Relaxed structures: Im-3m Na(100) on P4/nmm NdOCl(001)

1 cell of Na(100) on 1 of NdOCl(001), with [010] along [100]; the film is strained by −3.6% and −3.6% in the plane and +6.0% along its normal. The learned potential PET-MAD placed the film on the substrate, for up to three pairs of terminations. DFT then relaxed up to 6 Å on each side of the interface, with the rest of the substrate held and the rest of the film rigid, and the same atoms of each slab alone.

The interface (Cl6Na6Nd6O6), relaxed in r2SCAN+rVV10:
24
Lattice="4.0312 0 0 0 4.0312 0 0 0 48" pbc="T T F"
Cl 2.015 0.002 7.44
Nd 0.002 2.016 8.878
O 0.005 0.001 10.123
O 2.02 2.016 10.121
Nd 2.018 0.002 11.361
Cl 0 2.016 12.753
Cl 2.016 0 14.485
Nd 0 2.016 15.816
O 0 0 17.002
O 2.016 2.016 17.002
Nd 2.016 0 18.187
Cl 0 2.016 19.518
Cl 2.016 0 21.25
Nd 0 2.018 22.593
O 0 0.003 23.779
O 2.015 2.018 23.779
Nd 2.015 0.003 24.964
Cl 0 2.022 26.356
Na 4.014 2.103 29.228
Na 1.996 0.098 31.471
Na 4.008 2.125 33.812
Na 1.99 0.115 36.125
Na 4.006 2.128 38.327
Na 1.996 0.113 40.626

The strained slab of Im-3m Na(100) alone (Na6), relaxed in r2SCAN+rVV10:
6
Lattice="4.0312 0 0 0 4.0312 0 0 0 25.6" pbc="T T F"
Na 3.994 2.155 7.196
Na 1.977 0.14 9.413
Na 3.991 2.157 11.654
Na 1.976 0.142 13.89
Na 3.992 2.155 16.092
Na 1.982 0.14 18.391
